Relaxed surfaces of Y4O (C2/c)

Miller indices refer to the conventional cell with roughly a = 11.7 Å, b = 5.2 Å, c = 10.4 Å, beta = 116.7°. A slab's termination, or an adsorbate's site, needn't be the most stable one. Unless it was free, the lattice is the bulk crystal's, which may come from another functional.

A (112) slab (6 O and 24 Y atoms), relaxed in RPBE:
30
Lattice="6.4295 0 0 -0.1102 14.8121 0 0 0 22.8957" pbc="T T F"
O 1.601 12.142 7.608
O 0.487 6.591 7.918
Y 6.018 12.138 8.422
Y 2.587 13.901 8.401
Y 5.92 1.051 8.522
Y 2.701 2.844 8.493
Y 5.912 4.754 8.477
Y 2.563 6.62 8.524
Y 5.849 8.368 8.526
Y 2.584 10.409 8.456
O 5.927 1.027 10.669
Y 3.752 4.774 11.3
Y 0.551 2.875 11.385
Y 0.428 10.248 11.441
Y 0.457 14.037 11.4
Y 3.853 1.075 11.454
Y 3.73 8.448 11.511
Y 3.714 12.098 11.496
Y 0.529 6.549 11.596
O 4.784 10.297 12.227
Y 1.697 0.914 14.439
Y 4.862 2.955 14.37
Y 1.719 4.703 14.372
Y 4.799 6.569 14.419
Y 1.581 8.48 14.402
Y 4.792 10.272 14.374
Y 1.585 12.234 14.495
Y 4.583 13.997 14.474
O 3.795 4.732 14.978
O 2.57 13.993 15.288

A (112) slab with H added as an adsorbate (1 H, 6 O and 24 Y atoms), relaxed in RPBE with the first 19 atoms held:
31
Lattice="6.4295 0 0 -0.1102 14.8121 0 0 0 22.8957" pbc="T T F"
O 1.601 12.142 6.358
O 0.487 6.591 6.668
Y 2.701 2.844 7.243
Y 5.912 4.754 7.227
Y 2.584 10.409 7.206
Y 6.018 12.138 7.172
Y 2.587 13.901 7.151
Y 5.92 1.051 7.272
Y 2.563 6.62 7.274
Y 5.849 8.368 7.276
O 5.927 1.027 9.419
Y 3.752 4.774 10.05
Y 0.551 2.875 10.135
Y 0.457 14.037 10.15
Y 3.853 1.075 10.204
Y 0.428 10.248 10.191
Y 3.714 12.098 10.246
Y 0.529 6.549 10.346
Y 3.73 8.448 10.261
O 4.764 10.31 10.981
Y 4.891 2.981 13.126
Y 1.757 4.71 13.092
Y 4.868 10.161 13.126
Y 1.721 0.909 13.188
Y 1.467 8.443 13.163
Y 1.603 12.234 13.224
Y 4.606 13.986 13.236
Y 4.854 6.63 13.264
O 3.826 4.757 13.718
O 2.591 13.984 14.039
H 5.891 8.435 14.269

A (112) slab with H added as an adsorbate (1 H, 6 O and 24 Y atoms), relaxed in RPBE with the first 19 atoms held:
31
Lattice="6.4295 0 0 -0.1102 14.8121 0 0 0 22.8957" pbc="T T F"
O 1.601 12.142 6.358
O 0.487 6.591 6.668
Y 2.701 2.844 7.243
Y 5.912 4.754 7.227
Y 2.584 10.409 7.206
Y 6.018 12.138 7.172
Y 2.587 13.901 7.151
Y 5.92 1.051 7.272
Y 2.563 6.62 7.274
Y 5.849 8.368 7.276
O 5.927 1.027 9.419
Y 3.752 4.774 10.05
Y 0.551 2.875 10.135
Y 0.457 14.037 10.15
Y 3.853 1.075 10.204
Y 0.428 10.248 10.191
Y 3.714 12.098 10.246
Y 0.529 6.549 10.346
Y 3.73 8.448 10.261
O 4.785 10.304 10.991
Y 1.743 4.685 13.099
Y 1.587 8.471 13.146
Y 4.803 10.273 13.135
Y 1.559 0.912 13.227
Y 4.887 2.874 13.215
Y 4.814 6.539 13.176
Y 1.575 12.237 13.238
Y 4.553 14.117 13.296
O 3.811 4.699 13.719
O 2.511 13.999 14.052
H 5.892 1.029 14.239

A (112) slab with H added as an adsorbate (1 H, 6 O and 24 Y atoms), relaxed in RPBE with the first 19 atoms held:
31
Lattice="6.4295 0 0 -0.1102 14.8121 0 0 0 22.8957" pbc="T T F"
O 1.601 12.142 6.358
O 0.487 6.591 6.668
Y 2.701 2.844 7.243
Y 5.912 4.754 7.227
Y 2.584 10.409 7.206
Y 6.018 12.138 7.172
Y 2.587 13.901 7.151
Y 5.92 1.051 7.272
Y 2.563 6.62 7.274
Y 5.849 8.368 7.276
O 5.927 1.027 9.419
Y 3.752 4.774 10.05
Y 0.551 2.875 10.135
Y 0.457 14.037 10.15
Y 3.853 1.075 10.204
Y 0.428 10.248 10.191
Y 3.714 12.098 10.246
Y 0.529 6.549 10.346
Y 3.73 8.448 10.261
O 4.782 10.292 10.979
Y 4.777 10.281 13.126
Y 4.955 2.963 13.165
Y 1.743 4.606 13.189
Y 4.792 6.58 13.158
Y 1.574 8.478 13.156
Y 1.557 12.254 13.239
Y 4.552 14.005 13.215
Y 1.656 0.971 13.305
O 3.825 4.741 13.733
O 2.544 14.007 14.046
H 0.59 2.883 14.126

A (112) slab with OH added as an adsorbate (1 H, 7 O and 24 Y atoms), relaxed in RPBE with the first 19 atoms held:
32
Lattice="6.4295 0 0 -0.1102 14.8121 0 0 0 22.8957" pbc="T T F"
O 1.601 12.142 6.358
O 0.487 6.591 6.668
Y 2.701 2.844 7.243
Y 5.912 4.754 7.227
Y 2.584 10.409 7.206
Y 6.018 12.138 7.172
Y 2.587 13.901 7.151
Y 5.92 1.051 7.272
Y 2.563 6.62 7.274
Y 5.849 8.368 7.276
O 5.927 1.027 9.419
Y 3.752 4.774 10.05
Y 0.551 2.875 10.135
Y 0.457 14.037 10.15
Y 3.853 1.075 10.204
Y 0.428 10.248 10.191
Y 3.714 12.098 10.246
Y 0.529 6.549 10.346
Y 3.73 8.448 10.261
O 4.764 10.316 10.974
Y 4.894 2.973 13.124
Y 1.758 4.693 13.073
Y 1.496 8.443 13.146
Y 4.84 10.184 13.122
Y 1.723 0.915 13.186
Y 1.617 12.242 13.218
Y 4.614 13.979 13.243
Y 4.832 6.609 13.288
O 3.818 4.737 13.733
O 2.597 13.997 14.036
O 5.897 8.425 14.416
H 5.94 8.495 15.387

A (112) slab with OH added as an adsorbate (1 H, 7 O and 24 Y atoms), relaxed in RPBE with the first 19 atoms held:
32
Lattice="6.4295 0 0 -0.1102 14.8121 0 0 0 22.8957" pbc="T T F"
O 1.601 12.142 6.358
O 0.487 6.591 6.668
Y 2.701 2.844 7.243
Y 5.912 4.754 7.227
Y 2.584 10.409 7.206
Y 6.018 12.138 7.172
Y 2.587 13.901 7.151
Y 5.92 1.051 7.272
Y 2.563 6.62 7.274
Y 5.849 8.368 7.276
O 5.927 1.027 9.419
Y 3.752 4.774 10.05
Y 0.551 2.875 10.135
Y 0.457 14.037 10.15
Y 3.853 1.075 10.204
Y 0.428 10.248 10.191
Y 3.714 12.098 10.246
Y 0.529 6.549 10.346
Y 3.73 8.448 10.261
O 4.78 10.293 10.97
Y 4.948 2.973 13.136
Y 4.797 6.611 13.142
Y 4.776 10.285 13.12
Y 1.761 4.672 13.206
Y 1.575 8.483 13.164
Y 1.561 12.251 13.244
Y 4.565 13.979 13.186
Y 1.701 0.96 13.323
O 3.851 4.748 13.734
O 2.563 13.999 14.054
O 0.602 2.917 14.337
H 0.545 2.928 15.311

A (112) slab with OH added as an adsorbate (1 H, 7 O and 24 Y atoms), relaxed in RPBE with the first 19 atoms held:
32
Lattice="6.4295 0 0 -0.1102 14.8121 0 0 0 22.8957" pbc="T T F"
O 1.601 12.142 6.358
O 0.487 6.591 6.668
Y 2.701 2.844 7.243
Y 5.912 4.754 7.227
Y 2.584 10.409 7.206
Y 6.018 12.138 7.172
Y 2.587 13.901 7.151
Y 5.92 1.051 7.272
Y 2.563 6.62 7.274
Y 5.849 8.368 7.276
O 5.927 1.027 9.419
Y 3.752 4.774 10.05
Y 0.551 2.875 10.135
Y 0.457 14.037 10.15
Y 3.853 1.075 10.204
Y 0.428 10.248 10.191
Y 3.714 12.098 10.246
Y 0.529 6.549 10.346
Y 3.73 8.448 10.261
O 4.787 10.303 10.988
Y 1.739 4.704 13.08
Y 4.799 10.275 13.132
Y 1.572 0.92 13.207
Y 4.857 2.887 13.246
Y 4.82 6.543 13.174
Y 1.586 8.471 13.15
Y 1.566 12.215 13.209
Y 4.522 14.079 13.316
O 3.805 4.713 13.728
O 2.476 13.995 14.05
O 5.863 0.993 14.39
H 5.938 1.044 15.36

A (100) slab (4 O and 16 Y atoms, net moment 2.6 μB), relaxed in r2SCAN+rVV10:
20
Lattice="5.2697 0 0 0 10.4081 0 0 0 23.0882" pbc="T T F"
Y 2.637 1.364 7.763
Y 5.262 3.887 7.773
Y 2.633 6.569 7.763
Y 0.008 9.091 7.773
O 3.94 2.626 8.887
O 1.33 7.83 8.887
Y 5.232 1.35 10.184
Y 2.638 3.89 10.188
Y 0.037 6.554 10.184
Y 2.632 9.094 10.188
Y 2.598 1.262 12.904
Y 5.266 3.926 12.9
Y 2.672 6.466 12.904
Y 0.003 9.13 12.9
O 3.965 5.19 14.201
O 1.305 10.394 14.201
Y 0.002 1.247 15.326
Y 2.643 3.929 15.315
Y 5.268 6.452 15.326
Y 2.627 9.133 15.315

A (100) slab with Y8 beyond the crystal's formula (4 O and 24 Y atoms, net moment 3.5 μB), relaxed in r2SCAN+rVV10:
28
Lattice="5.2697 0 0 0 10.4081 0 0 0 28.3452" pbc="T T F"
Y 2.593 6.497 7.799
Y 0.043 9.125 7.804
Y 2.624 1.37 7.967
Y 0.005 3.863 7.976
O 1.325 7.814 8.91
Y 0.042 6.542 10.235
Y 2.615 9.095 10.223
Y 5.248 1.302 10.251
Y 2.614 3.908 10.27
Y 2.556 1.27 12.874
Y 5.217 3.966 12.886
Y 2.699 6.468 12.92
Y 0.054 9.135 12.907
O 1.308 0.019 14.159
O 3.962 5.197 14.186
Y 5.215 6.489 15.439
Y 2.571 9.156 15.425
Y 0.052 1.25 15.459
Y 2.714 3.946 15.472
Y 2.656 1.307 18.075
Y 0.022 3.914 18.094
Y 2.655 6.53 18.122
Y 5.227 9.082 18.111
O 3.944 7.81 19.436
Y 5.264 1.353 20.369
Y 2.645 3.846 20.379
Y 5.227 6.499 20.541
Y 2.677 9.127 20.546

A (100) slab with Y16 beyond the crystal's formula (2 O and 24 Y atoms, net moment 2.5 μB), relaxed in r2SCAN+rVV10:
26
Lattice="5.2697 0 0 0 10.4081 0 0 0 28.3452" pbc="T T F"
Y 2.632 1.307 8.021
Y 5.268 3.907 8.021
Y 2.638 6.511 8.021
Y 0.002 9.111 8.021
Y 5.251 1.302 10.331
Y 2.616 3.913 10.334
Y 0.019 6.506 10.331
Y 2.654 9.117 10.334
Y 2.573 1.241 12.875
Y 5.208 3.974 12.874
Y 2.696 6.445 12.875
Y 0.062 9.178 12.874
O 1.319 0.006 14.173
O 3.951 5.21 14.173
Y 0.062 1.242 15.471
Y 2.696 3.975 15.471
Y 5.208 6.446 15.471
Y 2.573 9.179 15.471
Y 2.654 1.303 18.012
Y 0.019 3.914 18.014
Y 2.616 6.507 18.012
Y 5.251 9.118 18.014
Y 0.002 1.309 20.325
Y 2.638 3.909 20.324
Y 5.268 6.513 20.325
Y 2.632 9.113 20.324
